Relaxed structures from a DFT study of the reaction SiH4(g) → SiH3* + H* (dissociative adsorption; SiH3 goes to the Si atom and H to the C atom) at an atom of a step's edge and the lower terrace's nearest (bare Si and bare C) on otherwise H-covered 4H-SiC(000-1) with bilayer steps

They can include metastable forms and reference structures, such as a clean host or a free molecule. Learned potentials proposed many of the starting structures, and made any amorphous part.

A slab (C80H74Si81), relaxed in r2SCAN+rVV10 with the first 96 atoms held:
235
Lattice="12.2996 0 0 0 21.3035 0 0 0 22.5" pbc="T T F"
H 0 0 6
H 3.075 0 6
H 6.15 0 6
H 9.225 0 6
H 1.537 2.663 6
H 4.612 2.663 6
H 7.687 2.663 6
H 10.762 2.663 6
H 0 5.326 6
H 3.075 5.326 6
H 6.15 5.326 6
H 9.225 5.326 6
H 1.537 7.989 6
H 4.612 7.989 6
H 7.687 7.989 6
H 10.762 7.989 6
H 0 10.652 6
H 3.075 10.652 6
H 6.15 10.652 6
H 9.225 10.652 6
H 1.537 13.315 6
H 4.612 13.315 6
H 7.687 13.315 6
H 10.762 13.315 6
H 0 15.978 6
H 3.075 15.978 6
H 6.15 15.978 6
H 9.225 15.978 6
H 1.537 18.641 6
H 4.612 18.641 6
H 7.687 18.641 6
H 10.762 18.641 6
Si 0 0 7.49
Si 3.075 0 7.49
Si 6.15 0 7.49
Si 9.225 0 7.49
Si 1.537 2.663 7.49
Si 4.612 2.663 7.49
Si 7.687 2.663 7.49
Si 10.762 2.663 7.49
Si 0 5.326 7.49
Si 3.075 5.326 7.49
Si 6.15 5.326 7.49
Si 9.225 5.326 7.49
Si 1.537 7.989 7.49
Si 4.612 7.989 7.49
Si 7.687 7.989 7.49
Si 10.762 7.989 7.49
Si 0 10.652 7.49
Si 3.075 10.652 7.49
Si 6.15 10.652 7.49
Si 9.225 10.652 7.49
Si 1.537 13.315 7.49
Si 4.612 13.315 7.49
Si 7.687 13.315 7.49
Si 10.762 13.315 7.49
Si 0 15.978 7.49
Si 3.075 15.978 7.49
Si 6.15 15.978 7.49
Si 9.225 15.978 7.49
Si 1.537 18.641 7.49
Si 4.612 18.641 7.49
Si 7.687 18.641 7.49
Si 10.762 18.641 7.49
C 0 1.775 8.117
C 3.075 1.775 8.117
C 6.15 1.775 8.117
C 9.225 1.775 8.117
C 1.537 4.438 8.117
C 4.612 4.438 8.117
C 7.687 4.438 8.117
C 10.762 4.438 8.117
C 0 7.101 8.117
C 3.075 7.101 8.117
C 6.15 7.101 8.117
C 9.225 7.101 8.117
C 1.537 9.764 8.117
C 4.612 9.764 8.117
C 7.687 9.764 8.117
C 10.762 9.764 8.117
C 0 12.427 8.117
C 3.075 12.427 8.117
C 6.15 12.427 8.117
C 9.225 12.427 8.117
C 1.537 15.09 8.117
C 4.612 15.09 8.117
C 7.687 15.09 8.117
C 10.762 15.09 8.117
C 0 17.753 8.117
C 3.075 17.753 8.117
C 6.15 17.753 8.117
C 9.225 17.753 8.117
C 1.537 20.416 8.117
C 4.612 20.416 8.117
C 7.687 20.416 8.117
C 10.762 20.416 8.117
Si 0 1.779 10.002
Si 3.075 1.78 10.003
Si 6.15 1.779 10.002
Si 9.225 1.78 10.002
Si 1.539 4.442 9.999
Si 4.614 4.441 10.017
Si 7.687 4.444 10
Si 10.762 4.441 9.998
Si -0.001 7.103 10
Si 3.069 7.11 10.013
Si 6.159 7.113 10.012
Si 9.227 7.103 9.998
Si 1.535 9.762 9.999
Si 4.606 9.764 9.994
Si 7.693 9.766 9.994
Si 10.762 9.76 9.999
Si 3.072 12.421 9.999
Si 6.149 12.42 9.999
Si 9.225 12.421 9.999
Si 12.298 12.421 9.999
Si 1.536 15.088 10.008
Si 4.612 15.087 10.008
Si 7.686 15.087 10.008
Si 10.761 15.088 10.008
Si -0.001 17.746 10.015
Si 3.075 17.746 10.015
Si 6.149 17.746 10.015
Si 9.224 17.746 10.015
Si 1.538 20.422 9.986
Si 4.612 20.423 9.986
Si 7.687 20.422 9.986
Si 10.762 20.422 9.986
C 4.617 6.231 10.468
C 1.538 0.889 10.591
C 4.613 0.889 10.591
C 7.687 0.888 10.591
C 10.762 0.889 10.591
C 0.001 3.555 10.591
C 3.073 3.554 10.598
C 6.154 3.553 10.597
C 9.225 3.556 10.592
C 1.534 6.216 10.587
C 7.692 6.22 10.584
C 10.763 6.216 10.582
C 3.071 8.88 10.633
C 6.152 8.891 10.61
C 9.224 8.874 10.63
C 12.298 8.873 10.632
C 1.535 11.533 10.631
C 4.61 11.532 10.631
C 7.688 11.532 10.632
C 10.761 11.532 10.631
C 3.074 14.193 10.629
C 6.149 14.191 10.629
C 9.224 14.192 10.629
C 12.298 14.193 10.629
C 0 19.536 10.568
C 3.075 19.536 10.568
C 6.15 19.536 10.568
C 9.225 19.536 10.568
C 1.537 16.865 10.664
C 4.612 16.864 10.664
C 7.686 16.864 10.664
C 10.761 16.864 10.664
H 1.538 0.884 11.692
H 4.613 0.887 11.693
H 7.687 0.884 11.692
H 10.762 0.884 11.692
H 0 3.559 11.692
H 3.066 3.554 11.699
H 6.161 3.551 11.697
H 9.224 3.56 11.693
H 1.53 6.196 11.686
H 7.691 6.209 11.684
H 10.762 6.199 11.681
H 0 19.583 11.662
H 3.075 19.583 11.662
H 6.15 19.583 11.662
H 9.225 19.583 11.662
Si 3.065 8.853 12.511
Si 6.132 8.868 12.477
Si 9.227 8.853 12.51
Si 12.296 8.863 12.512
Si 1.534 11.51 12.521
Si 4.608 11.508 12.519
Si 7.681 11.501 12.52
Si 10.759 11.51 12.521
Si 3.073 14.167 12.517
Si 6.148 14.164 12.517
Si 9.221 14.165 12.517
Si 12.297 14.168 12.517
Si 1.536 16.837 12.565
Si 4.611 16.836 12.565
Si 7.685 16.835 12.565
Si 10.76 16.836 12.565
H 3.061 7.447 13.019
H 9.241 7.45 13.029
H 12.295 7.461 13.036
C 1.532 9.73 13.122
C 4.601 9.718 13.125
C 7.679 9.703 13.124
C 10.757 9.73 13.121
C 3.072 12.39 13.118
C 6.146 12.384 13.119
C 9.219 12.385 13.119
C 12.296 12.392 13.118
C 1.535 15.044 13.115
C 4.611 15.042 13.116
C 7.684 15.041 13.116
C 10.759 15.041 13.116
H 4.639 5.191 13.297
C 3.074 17.593 13.314
C 6.148 17.593 13.315
C 9.222 17.592 13.315
C 12.297 17.592 13.315
H 3.075 18.683 13.302
H 6.149 18.683 13.302
H 9.221 18.683 13.302
H 12.296 18.683 13.302
H 6.995 5.454 13.835
H 1.532 9.732 14.221
H 4.615 9.72 14.223
H 7.67 9.707 14.222
H 10.758 9.731 14.22
H 3.072 12.399 14.219
H 6.146 12.396 14.219
H 9.221 12.395 14.22
H 12.297 12.401 14.218
H 1.536 15.033 14.216
H 4.611 15.031 14.216
H 7.685 15.031 14.217
H 10.76 15.031 14.217
Si 5.616 5.445 14.379
H 3.074 17.293 14.371
H 6.148 17.293 14.371
H 9.223 17.292 14.371
H 12.298 17.292 14.371
H 5.324 6.736 15.047
H 5.52 4.356 15.389

A slab (C80H74Si81), relaxed in r2SCAN+rVV10 with the first 96 atoms held:
235
Lattice="12.2996 0 0 0 21.3035 0 0 0 22.5" pbc="T T F"
H 0 0 6
H 3.075 0 6
H 6.15 0 6
H 9.225 0 6
H 1.537 2.663 6
H 4.612 2.663 6
H 7.687 2.663 6
H 10.762 2.663 6
H 0 5.326 6
H 3.075 5.326 6
H 6.15 5.326 6
H 9.225 5.326 6
H 1.537 7.989 6
H 4.612 7.989 6
H 7.687 7.989 6
H 10.762 7.989 6
H 0 10.652 6
H 3.075 10.652 6
H 6.15 10.652 6
H 9.225 10.652 6
H 1.537 13.315 6
H 4.612 13.315 6
H 7.687 13.315 6
H 10.762 13.315 6
H 0 15.978 6
H 3.075 15.978 6
H 6.15 15.978 6
H 9.225 15.978 6
H 1.537 18.641 6
H 4.612 18.641 6
H 7.687 18.641 6
H 10.762 18.641 6
Si 0 0 7.49
Si 3.075 0 7.49
Si 6.15 0 7.49
Si 9.225 0 7.49
Si 1.537 2.663 7.49
Si 4.612 2.663 7.49
Si 7.687 2.663 7.49
Si 10.762 2.663 7.49
Si 0 5.326 7.49
Si 3.075 5.326 7.49
Si 6.15 5.326 7.49
Si 9.225 5.326 7.49
Si 1.537 7.989 7.49
Si 4.612 7.989 7.49
Si 7.687 7.989 7.49
Si 10.762 7.989 7.49
Si 0 10.652 7.49
Si 3.075 10.652 7.49
Si 6.15 10.652 7.49
Si 9.225 10.652 7.49
Si 1.537 13.315 7.49
Si 4.612 13.315 7.49
Si 7.687 13.315 7.49
Si 10.762 13.315 7.49
Si 0 15.978 7.49
Si 3.075 15.978 7.49
Si 6.15 15.978 7.49
Si 9.225 15.978 7.49
Si 1.537 18.641 7.49
Si 4.612 18.641 7.49
Si 7.687 18.641 7.49
Si 10.762 18.641 7.49
C 0 1.775 8.117
C 3.075 1.775 8.117
C 6.15 1.775 8.117
C 9.225 1.775 8.117
C 1.537 4.438 8.117
C 4.612 4.438 8.117
C 7.687 4.438 8.117
C 10.762 4.438 8.117
C 0 7.101 8.117
C 3.075 7.101 8.117
C 6.15 7.101 8.117
C 9.225 7.101 8.117
C 1.537 9.764 8.117
C 4.612 9.764 8.117
C 7.687 9.764 8.117
C 10.762 9.764 8.117
C 0 12.427 8.117
C 3.075 12.427 8.117
C 6.15 12.427 8.117
C 9.225 12.427 8.117
C 1.537 15.09 8.117
C 4.612 15.09 8.117
C 7.687 15.09 8.117
C 10.762 15.09 8.117
C 0 17.753 8.117
C 3.075 17.753 8.117
C 6.15 17.753 8.117
C 9.225 17.753 8.117
C 1.537 20.416 8.117
C 4.612 20.416 8.117
C 7.687 20.416 8.117
C 10.762 20.416 8.117
Si 0 1.779 10.002
Si 3.075 1.779 10.002
Si 6.15 1.78 10.003
Si 9.225 1.779 10.002
Si 1.537 4.441 9.999
Si 4.611 4.439 9.997
Si 7.688 4.439 9.997
Si 10.762 4.441 9.999
Si 0 7.104 10
Si 3.073 7.104 9.997
Si 6.15 7.099 9.999
Si 9.227 7.104 9.997
Si 1.536 9.763 9.999
Si 4.613 9.758 10.006
Si 7.687 9.758 10.006
Si 10.763 9.763 9.999
Si 0 12.424 9.998
Si 3.075 12.422 9.999
Si 6.15 12.422 9.998
Si 9.224 12.422 9.998
Si 1.538 15.089 10.008
Si 4.612 15.089 10.008
Si 7.687 15.089 10.008
Si 10.762 15.09 10.008
Si 0 17.747 10.014
Si 3.075 17.747 10.014
Si 6.15 17.747 10.014
Si 9.225 17.747 10.014
Si 1.537 20.422 9.986
Si 4.612 20.423 9.986
Si 7.687 20.423 9.986
Si 10.762 20.422 9.986
C 1.537 0.889 10.591
C 4.612 0.889 10.591
C 7.687 0.889 10.591
C 10.762 0.889 10.591
C 0 3.555 10.591
C 3.074 3.554 10.591
C 6.15 3.556 10.591
C 9.225 3.554 10.591
C 1.537 6.216 10.583
C 4.609 6.215 10.575
C 7.691 6.215 10.574
C 10.762 6.216 10.583
C 0 8.875 10.631
C 3.073 8.875 10.63
C 9.226 8.875 10.63
C 1.537 11.535 10.63
C 4.613 11.532 10.63
C 7.686 11.532 10.63
C 10.762 11.535 10.63
C 0 14.196 10.628
C 3.075 14.195 10.628
C 6.15 14.195 10.628
C 9.224 14.195 10.628
C 0 19.537 10.567
C 3.075 19.537 10.567
C 6.15 19.537 10.567
C 9.225 19.537 10.567
C 6.15 8.86 10.653
C 1.538 16.867 10.663
C 4.612 16.867 10.663
C 7.687 16.867 10.663
C 10.762 16.867 10.663
H 1.537 0.883 11.692
H 4.612 0.884 11.692
H 7.687 0.884 11.692
H 10.762 0.883 11.692
H 0 3.559 11.693
H 3.076 3.559 11.693
H 6.15 3.561 11.693
H 9.223 3.559 11.693
H 1.538 6.201 11.682
H 4.588 6.192 11.673
H 7.712 6.192 11.672
H 10.761 6.201 11.682
H 0 19.584 11.661
H 3.075 19.584 11.661
H 6.15 19.584 11.661
H 9.225 19.584 11.661
Si 0 8.873 12.512
Si 3.066 8.876 12.509
Si 6.15 8.853 12.548
Si 9.232 8.876 12.51
Si 1.536 11.523 12.52
Si 4.612 11.521 12.519
Si 7.687 11.521 12.519
Si 10.763 11.522 12.52
Si 0 14.178 12.516
Si 3.075 14.177 12.516
Si 6.15 14.175 12.517
Si 9.225 14.177 12.516
Si 1.538 16.846 12.564
Si 4.612 16.845 12.564
Si 7.687 16.845 12.564
Si 10.762 16.846 12.564
H 0 7.473 13.04
H 3.054 7.476 13.031
H 9.241 7.476 13.033
C 1.534 9.744 13.12
C 4.603 9.743 13.126
C 7.696 9.744 13.125
C 10.765 9.744 13.12
C 0 12.404 13.117
C 3.074 12.402 13.116
C 6.15 12.4 13.117
C 9.225 12.402 13.116
C 1.538 15.054 13.114
C 4.612 15.052 13.115
C 7.687 15.052 13.115
C 10.762 15.054 13.114
C 0 17.604 13.313
C 3.075 17.603 13.313
C 6.15 17.603 13.313
C 9.224 17.603 13.313
H 0 18.694 13.303
H 3.076 18.694 13.303
H 6.15 18.693 13.303
H 9.223 18.694 13.303
H 4.941 6.022 13.827
H 7.324 5.976 13.784
Si 6.15 6.886 13.886
H 1.536 9.743 14.219
H 10.763 9.743 14.22
H 4.586 9.753 14.225
H 7.713 9.754 14.225
H 0 12.411 14.217
H 3.075 12.409 14.217
H 6.15 12.406 14.218
H 9.224 12.409 14.217
H 1.538 15.041 14.215
H 4.612 15.04 14.215
H 7.687 15.04 14.215
H 10.762 15.042 14.215
H 0 17.302 14.369
H 3.075 17.301 14.369
H 6.15 17.301 14.369
H 9.225 17.301 14.369
H 6.187 7.463 15.266

A slab (C80H74Si81), relaxed in r2SCAN+rVV10 with the first 96 atoms held:
235
Lattice="12.2996 0 0 0 21.3035 0 0 0 22.5" pbc="T T F"
H 0 0 6
H 3.075 0 6
H 6.15 0 6
H 9.225 0 6
H 1.537 2.663 6
H 4.612 2.663 6
H 7.687 2.663 6
H 10.762 2.663 6
H 0 5.326 6
H 3.075 5.326 6
H 6.15 5.326 6
H 9.225 5.326 6
H 1.537 7.989 6
H 4.612 7.989 6
H 7.687 7.989 6
H 10.762 7.989 6
H 0 10.652 6
H 3.075 10.652 6
H 6.15 10.652 6
H 9.225 10.652 6
H 1.537 13.315 6
H 4.612 13.315 6
H 7.687 13.315 6
H 10.762 13.315 6
H 0 15.978 6
H 3.075 15.978 6
H 6.15 15.978 6
H 9.225 15.978 6
H 1.537 18.641 6
H 4.612 18.641 6
H 7.687 18.641 6
H 10.762 18.641 6
Si 0 0 7.49
Si 3.075 0 7.49
Si 6.15 0 7.49
Si 9.225 0 7.49
Si 1.537 2.663 7.49
Si 4.612 2.663 7.49
Si 7.687 2.663 7.49
Si 10.762 2.663 7.49
Si 0 5.326 7.49
Si 3.075 5.326 7.49
Si 6.15 5.326 7.49
Si 9.225 5.326 7.49
Si 1.537 7.989 7.49
Si 4.612 7.989 7.49
Si 7.687 7.989 7.49
Si 10.762 7.989 7.49
Si 0 10.652 7.49
Si 3.075 10.652 7.49
Si 6.15 10.652 7.49
Si 9.225 10.652 7.49
Si 1.537 13.315 7.49
Si 4.612 13.315 7.49
Si 7.687 13.315 7.49
Si 10.762 13.315 7.49
Si 0 15.978 7.49
Si 3.075 15.978 7.49
Si 6.15 15.978 7.49
Si 9.225 15.978 7.49
Si 1.537 18.641 7.49
Si 4.612 18.641 7.49
Si 7.687 18.641 7.49
Si 10.762 18.641 7.49
C 0 1.775 8.117
C 3.075 1.775 8.117
C 6.15 1.775 8.117
C 9.225 1.775 8.117
C 1.537 4.438 8.117
C 4.612 4.438 8.117
C 7.687 4.438 8.117
C 10.762 4.438 8.117
C 0 7.101 8.117
C 3.075 7.101 8.117
C 6.15 7.101 8.117
C 9.225 7.101 8.117
C 1.537 9.764 8.117
C 4.612 9.764 8.117
C 7.687 9.764 8.117
C 10.762 9.764 8.117
C 0 12.427 8.117
C 3.075 12.427 8.117
C 6.15 12.427 8.117
C 9.225 12.427 8.117
C 1.537 15.09 8.117
C 4.612 15.09 8.117
C 7.687 15.09 8.117
C 10.762 15.09 8.117
C 0 17.753 8.117
C 3.075 17.753 8.117
C 6.15 17.753 8.117
C 9.225 17.753 8.117
C 1.537 20.416 8.117
C 4.612 20.416 8.117
C 7.687 20.416 8.117
C 10.762 20.416 8.117
Si 0 1.779 10.002
Si 3.075 1.78 10.003
Si 6.15 1.78 10.003
Si 9.224 1.779 10.002
Si 1.539 4.442 9.999
Si 4.614 4.442 10.018
Si 7.687 4.444 10
Si 10.763 4.441 9.998
Si 0 7.103 9.999
Si 3.069 7.11 10.013
Si 6.159 7.112 10.012
Si 9.227 7.103 9.998
Si 1.535 9.762 9.999
Si 4.606 9.764 9.993
Si 7.693 9.766 9.993
Si 10.762 9.76 9.999
Si 3.072 12.421 9.999
Si 6.149 12.42 9.999
Si 9.225 12.421 9.999
Si 12.298 12.421 9.999
Si 1.536 15.088 10.008
Si 4.611 15.087 10.008
Si 7.686 15.087 10.008
Si 10.761 15.087 10.008
Si -0.001 17.746 10.015
Si 3.074 17.746 10.015
Si 6.149 17.745 10.015
Si 9.224 17.745 10.015
Si 1.538 20.422 9.986
Si 4.612 20.422 9.986
Si 7.687 20.422 9.986
Si 10.762 20.422 9.986
C 4.617 6.231 10.47
C 1.538 0.889 10.591
C 4.613 0.889 10.591
C 7.687 0.888 10.591
C 10.762 0.889 10.591
C 0.001 3.555 10.591
C 3.073 3.555 10.597
C 6.154 3.554 10.598
C 9.225 3.556 10.591
C 1.534 6.216 10.587
C 7.692 6.22 10.586
C 10.763 6.216 10.582
C 3.071 8.88 10.632
C 6.152 8.891 10.607
C 9.224 8.874 10.63
C 12.298 8.873 10.632
C 1.535 11.533 10.631
C 4.61 11.532 10.631
C 7.688 11.532 10.632
C 10.761 11.531 10.631
C 3.074 14.193 10.629
C 6.149 14.191 10.629
C 9.224 14.192 10.63
C 12.298 14.193 10.629
C 0 19.536 10.568
C 3.075 19.536 10.568
C 6.15 19.536 10.568
C 9.224 19.536 10.568
C 1.537 16.865 10.664
C 4.612 16.864 10.664
C 7.686 16.864 10.665
C 10.761 16.864 10.665
H 1.538 0.884 11.692
H 4.613 0.885 11.692
H 7.687 0.883 11.692
H 10.762 0.884 11.692
H 0.001 3.559 11.692
H 3.067 3.554 11.698
H 6.16 3.553 11.699
H 9.224 3.56 11.692
H 1.529 6.197 11.686
H 7.69 6.208 11.686
H 10.763 6.199 11.681
H 0 19.583 11.662
H 3.075 19.583 11.662
H 6.15 19.583 11.662
H 9.225 19.583 11.662
Si 3.065 8.852 12.51
Si 6.13 8.87 12.474
Si 9.227 8.852 12.51
Si 12.296 8.863 12.513
Si 1.534 11.509 12.521
Si 4.608 11.507 12.52
Si 7.681 11.501 12.52
Si 10.76 11.509 12.521
Si 3.073 14.167 12.517
Si 6.148 14.164 12.517
Si 9.221 14.164 12.518
Si 12.297 14.167 12.517
Si 1.536 16.837 12.565
Si 4.611 16.836 12.565
Si 7.685 16.835 12.565
Si 10.76 16.836 12.565
H 3.06 7.446 13.015
H 9.243 7.449 13.028
H 12.295 7.46 13.036
C 1.533 9.729 13.122
C 4.601 9.717 13.125
C 7.679 9.701 13.123
C 10.758 9.729 13.121
C 3.071 12.39 13.119
C 6.146 12.383 13.119
C 9.219 12.384 13.119
C 12.296 12.392 13.118
C 1.535 15.043 13.115
C 4.611 15.041 13.116
C 7.684 15.041 13.116
C 10.758 15.041 13.116
C 3.074 17.593 13.314
C 6.148 17.593 13.314
C 9.222 17.592 13.315
C 12.297 17.592 13.315
H 3.075 18.684 13.301
H 6.149 18.683 13.3
H 9.221 18.683 13.302
H 12.296 18.683 13.302
H 4.614 5.131 13.362
H 6.922 5.636 13.938
H 1.537 9.729 14.222
H 4.616 9.717 14.223
H 7.669 9.705 14.221
H 10.758 9.731 14.22
H 3.072 12.4 14.219
H 6.146 12.396 14.219
H 9.221 12.395 14.22
H 12.296 12.401 14.218
H 1.536 15.033 14.216
H 4.611 15.031 14.216
H 7.684 15.031 14.217
H 10.76 15.031 14.216
Si 5.532 5.552 14.445
H 3.074 17.294 14.371
H 6.148 17.294 14.371
H 9.223 17.292 14.371
H 12.298 17.292 14.371
H 5.105 6.862 14.995
H 5.494 4.543 15.539
